Relaxed structures: Im-3m Na(100) on Pm-3n Nb3Sn(100)

8 cells of Na(100) on 5 of Nb3Sn(100), with [011] along [012]; the film is strained by +0.0% and +0.0% in the plane and +0.4% along its normal. The learned potential PET-MAD placed the film on the substrate, for up to three pairs of terminations. DFT then relaxed up to 6 Å on each side of the interface, with the rest of the substrate held and the rest of the film rigid, and the same atoms of each slab alone.

The interface (Na48Nb75Sn25), relaxed in r2SCAN+rVV10:
148
Lattice="5.2912 10.5823 0 -10.5823 5.2912 0 0 0 38.4" pbc="T T F"
Nb -0.02 2.636 7.075
Nb -5.311 7.927 7.075
Nb -0.02 7.927 7.075
Nb -5.311 13.218 7.075
Nb -0.02 13.218 7.075
Sn -5.293 5.283 8.061
Sn -0.002 5.283 8.061
Sn -5.293 10.574 8.061
Sn -0.002 10.574 8.061
Sn -5.293 15.865 8.061
Nb -2.649 1.393 8.346
Nb -2.647 3.886 8.334
Nb -7.94 6.684 8.346
Nb -2.649 6.684 8.346
Nb 2.643 6.684 8.346
Nb -7.938 9.177 8.334
Nb -2.647 9.177 8.334
Nb 2.644 9.177 8.334
Nb -2.649 11.975 8.346
Nb -2.647 14.468 8.334
Nb 0.001 2.639 9.512
Nb -5.29 7.93 9.512
Nb 0.001 7.93 9.512
Nb -5.29 13.221 9.512
Nb 0.001 13.221 9.512
Nb -9.259 5.288 10.838
Nb -6.614 5.29 10.837
Nb -3.968 5.288 10.838
Nb -1.322 5.29 10.837
Nb 1.323 5.288 10.838
Nb -6.614 10.581 10.837
Nb -3.968 10.58 10.838
Nb -1.322 10.581 10.837
Nb 1.323 10.58 10.838
Nb 3.969 10.581 10.837
Sn -2.643 2.644 10.954
Sn -7.935 7.935 10.954
Sn -2.643 7.935 10.954
Sn 2.648 7.935 10.954
Sn -2.643 13.226 10.954
Nb -5.291 2.646 12.206
Nb 0 2.646 12.206
Nb -5.291 7.937 12.206
Nb 0 7.937 12.206
Nb -5.291 13.228 12.206
Sn 0 0 13.529
Nb -2.646 1.323 13.529
Nb -7.937 3.968 13.529
Nb -2.646 3.968 13.529
Sn -5.291 5.291 13.529
Sn 0 5.291 13.529
Nb -7.937 6.614 13.529
Nb -2.646 6.614 13.529
Nb 2.646 6.614 13.529
Nb -7.937 9.259 13.529
Nb -2.646 9.259 13.529
Nb 2.646 9.259 13.529
Sn -5.291 10.582 13.529
Sn 0 10.582 13.529
Nb -2.646 11.905 13.529
Nb 0.005 7.936 14.848
Nb -5.283 13.227 14.849
Nb -5.29 2.646 14.856
Nb 0.01 2.646 14.852
Nb -5.292 7.937 14.85
Sn -2.642 2.648 16.092
Sn -7.932 7.936 16.123
Sn -2.642 7.941 16.107
Sn 2.653 7.934 16.104
Sn -2.636 13.233 16.115
Nb -9.266 5.274 16.184
Nb -6.59 5.314 16.203
Nb -3.981 5.278 16.186
Nb -1.302 5.315 16.189
Nb 1.314 5.269 16.192
Nb -6.596 10.597 16.182
Nb -3.98 10.569 16.178
Nb -1.302 10.605 16.203
Nb 1.309 10.56 16.194
Nb 3.987 10.601 16.18
Nb -5.293 7.919 17.546
Nb -5.283 13.209 17.541
Nb -5.282 2.649 17.589
Nb 0.018 2.662 17.561
Nb 0.009 7.967 17.557
Nb -2.624 1.333 18.617
Nb -2.591 3.978 18.616
Nb 2.644 6.642 18.665
Nb -7.923 6.666 18.714
Nb -2.655 6.661 18.67
Nb -7.932 9.216 18.709
Nb -2.614 9.239 18.663
Nb 2.64 9.199 18.669
Nb -2.655 11.931 18.672
Nb -2.626 14.512 18.695
Sn -5.29 15.863 18.85
Sn -5.272 5.265 18.902
Sn 0.013 5.339 18.898
Sn -5.287 10.551 18.867
Sn 0.016 10.624 18.929
Na -0.256 2.826 20.731
Na -5.149 7.902 20.665
Na -5.296 13.042 20.688
Na -0.223 8.059 20.759
Na -4.272 2.693 20.961
Na -9.071 5.513 21.63
Na 3.222 10.278 21.612
Na -2.073 12.968 21.69
Na -2.262 5.584 21.976
Na 2.367 6.759 22.112
Na -3.252 9.949 22.097
Na -7.832 8.7 22.243
Na -5.948 5.28 22.283
Na 0.276 10.724 23.003
Na -1.081 1.888 23.929
Na -4.851 13.849 23.961
Na -3.994 3.428 24.823
Na -4.704 7.331 24.843
Na 0.553 4.778 24.915
Na -1.025 8.142 24.863
Na -6.131 10.773 24.952
Na -8.389 6.102 25.068
Na 2.698 9.404 25.158
Na -2.08 12.225 25.187
Na -0.881 1.792 27.444
Na -6.172 4.437 27.444
Na -2.204 5.76 27.444
Na 1.765 7.083 27.444
Na -7.495 8.406 27.444
Na -3.527 9.729 27.444
Na 0.442 11.051 27.444
Na -4.849 13.697 27.444
Na -3.535 3.104 29.529
Na 0.433 4.427 29.529
Na -8.826 5.75 29.529
Na -4.858 7.072 29.529
Na -0.89 8.395 29.529
Na 3.079 9.718 29.529
Na -6.181 11.041 29.529
Na -2.212 12.364 29.529
Na -0.889 1.784 31.643
Na -6.18 4.43 31.643
Na -2.212 5.752 31.643
Na 1.757 7.075 31.643
Na -7.503 8.398 31.643
Na -3.534 9.721 31.643
Na 0.434 11.044 31.643
Na -4.857 13.689 31.643

The strained slab of Im-3m Na(100) alone (Na48), relaxed in r2SCAN+rVV10:
48
Lattice="5.2912 10.5823 0 -10.5823 5.2912 0 0 0 24" pbc="T T F"
Na -3.512 3.156 6.498
Na 0.459 4.478 6.499
Na -8.8 5.799 6.498
Na -4.832 7.121 6.493
Na -0.864 8.446 6.495
Na 3.106 9.766 6.494
Na -6.159 11.096 6.502
Na -2.19 12.417 6.501
Na -0.866 1.832 8.686
Na -6.153 4.483 8.695
Na -2.188 5.806 8.69
Na 1.774 7.126 8.692
Na -7.474 8.447 8.69
Na -3.514 9.769 8.688
Na 0.457 11.092 8.686
Na -4.834 13.739 8.692
Na -3.51 3.154 10.845
Na 0.457 4.478 10.846
Na -8.806 5.804 10.848
Na -0.869 8.452 10.849
Na 3.101 9.77 10.847
Na -6.161 11.096 10.846
Na -2.189 12.418 10.844
Na -4.834 7.127 10.851
Na -0.866 1.838 13.059
Na -6.157 4.484 13.059
Na -2.189 5.806 13.059
Na 1.779 7.129 13.059
Na -7.48 8.452 13.059
Na -3.512 9.775 13.059
Na 0.457 11.098 13.059
Na -4.835 13.743 13.059
Na -3.52 3.15 15.145
Na 0.448 4.473 15.145
Na -8.812 5.796 15.145
Na -4.843 7.119 15.145
Na -0.875 8.441 15.145
Na 3.094 9.764 15.145
Na -6.166 11.087 15.145
Na -2.198 12.41 15.145
Na -0.874 1.83 17.259
Na -6.165 4.476 17.259
Na -2.197 5.799 17.259
Na 1.772 7.122 17.259
Na -7.488 8.444 17.259
Na -3.52 9.767 17.259
Na 0.449 11.09 17.259
Na -4.842 13.735 17.259

The interface (Na48Nb75Sn25), relaxed in r2SCAN+rVV10:
148
Lattice="5.2912 10.5823 0 -10.5823 5.2912 0 0 0 38.4" pbc="T T F"
Sn -2.651 2.638 7.338
Sn -7.942 7.929 7.338
Sn -2.651 7.929 7.338
Sn 2.641 7.929 7.338
Sn -2.651 13.221 7.338
Nb -9.339 5.28 7.637
Nb -6.545 5.284 7.646
Nb -4.048 5.28 7.637
Nb -1.253 5.284 7.646
Nb 1.244 5.28 7.637
Nb -6.545 10.575 7.646
Nb -4.048 10.572 7.637
Nb -1.253 10.575 7.646
Nb 1.244 10.572 7.637
Nb 4.038 10.575 7.646
Nb -0.005 2.642 8.666
Nb -5.296 7.933 8.666
Nb -0.005 7.933 8.666
Nb -5.296 13.224 8.666
Nb -0.005 13.224 8.666
Nb -7.939 3.971 10.032
Nb -2.648 3.971 10.032
Nb -7.938 6.607 10.038
Nb -2.647 6.607 10.038
Nb 2.644 6.607 10.038
Nb -7.939 9.263 10.032
Nb -2.648 9.263 10.032
Nb 2.643 9.263 10.032
Nb -2.647 11.899 10.038
Nb 2.644 11.899 10.038
Sn -5.291 5.288 10.181
Sn 0 5.288 10.181
Sn -5.291 10.58 10.181
Sn 0 10.58 10.181
Sn -5.291 15.871 10.181
Nb -0.003 2.642 11.389
Nb -5.294 7.933 11.389
Nb -0.003 7.934 11.389
Nb -5.294 13.225 11.389
Nb -0.003 13.225 11.389
Sn -2.646 2.646 12.723
Nb -9.26 5.291 12.723
Nb -6.614 5.291 12.723
Nb -3.968 5.291 12.723
Nb -1.323 5.291 12.723
Nb 1.323 5.291 12.723
Sn -7.937 7.937 12.723
Sn -2.646 7.937 12.723
Sn 2.646 7.937 12.723
Nb -6.614 10.582 12.723
Nb -3.968 10.582 12.723
Nb -1.323 10.582 12.723
Nb 1.323 10.582 12.723
Nb 3.968 10.582 12.723
Sn -2.646 13.228 12.723
Nb -5.29 2.644 13.999
Nb -0.002 2.655 14.014
Nb -5.293 7.917 14.028
Nb 0 7.948 14.027
Nb -5.29 13.211 14.012
Sn -5.291 5.297 15.293
Sn 0.007 5.311 15.332
Sn -5.297 10.551 15.328
Sn 0.003 10.571 15.299
Sn -5.288 15.868 15.35
Nb -2.64 1.321 15.355
Nb -2.609 3.975 15.373
Nb -7.933 6.621 15.38
Nb -2.678 6.639 15.403
Nb 2.648 6.622 15.393
Nb -7.936 9.241 15.398
Nb -2.614 9.228 15.409
Nb 2.645 9.247 15.38
Nb -2.682 11.889 15.372
Nb -2.643 14.543 15.359
Nb 0.027 2.658 16.744
Nb -5.31 13.201 16.744
Nb 0.003 13.219 16.706
Nb -5.264 7.926 16.809
Nb -0.029 7.939 16.804
Nb -3.96 5.248 17.848
Nb -6.631 5.238 17.853
Nb 1.302 5.194 17.942
Nb -4.026 10.613 17.934
Nb -1.317 10.591 17.864
Nb 1.326 10.614 17.871
Nb -6.59 10.671 17.937
Sn -2.613 2.623 18.028
Nb -9.354 5.33 18.022
Nb -1.247 5.256 17.95
Nb 4.051 10.534 18.001
Sn -2.668 13.227 18.033
Sn -7.872 7.925 18.077
Sn 2.59 7.94 18.061
Sn -2.653 7.927 18.174
Nb -5.286 2.744 19.112
Nb 0.007 2.762 19.214
Nb -5.291 13.072 19.209
Nb -5.285 7.07 19.29
Nb -0.005 8.693 19.281
Na -7.547 4.427 20.875
Na -3.253 4.645 20.903
Na -5.391 9.972 20.917
Na -1.892 11.2 20.897
Na 2.2 11.428 20.853
Na 0.132 5.766 20.973
Na 2.856 7.469 21.13
Na -8.134 8.161 21.166
Na 5.245 10.525 21.45
Na -2.618 7.922 21.577
Na -0.894 3.229 22.82
Na -5.803 6.514 22.816
Na 0.62 9.231 22.793
Na -4.342 12.509 22.751
Na -5.255 2.646 22.92
Na -7.878 10.478 23.655
Na -4.853 9.204 24.729
Na -0.288 6.556 24.753
Na -9.037 7.404 24.829
Na 3.827 8.302 24.811
Na -7.872 3.988 24.909
Na -3.613 5.11 24.927
Na -1.544 10.66 24.909
Na 2.624 11.725 24.907
Na -1.274 3.898 27.259
Na -6.565 6.544 27.259
Na -2.597 7.867 27.259
Na 1.372 9.189 27.259
Na -7.888 10.512 27.259
Na -3.919 11.835 27.259
Na 0.049 13.158 27.259
Na -5.242 15.803 27.259
Na -3.928 5.21 29.344
Na 0.04 6.533 29.344
Na -9.219 7.856 29.344
Na -5.251 9.179 29.344
Na -1.282 10.502 29.344
Na 2.686 11.824 29.344
Na -6.574 13.147 29.344
Na -2.605 14.47 29.344
Na -1.282 3.89 31.459
Na -6.573 6.536 31.459
Na -2.604 7.859 31.459
Na 1.364 9.181 31.459
Na -7.896 10.504 31.459
Na -3.927 11.827 31.459
Na 0.041 13.15 31.459
Na -5.25 15.796 31.459
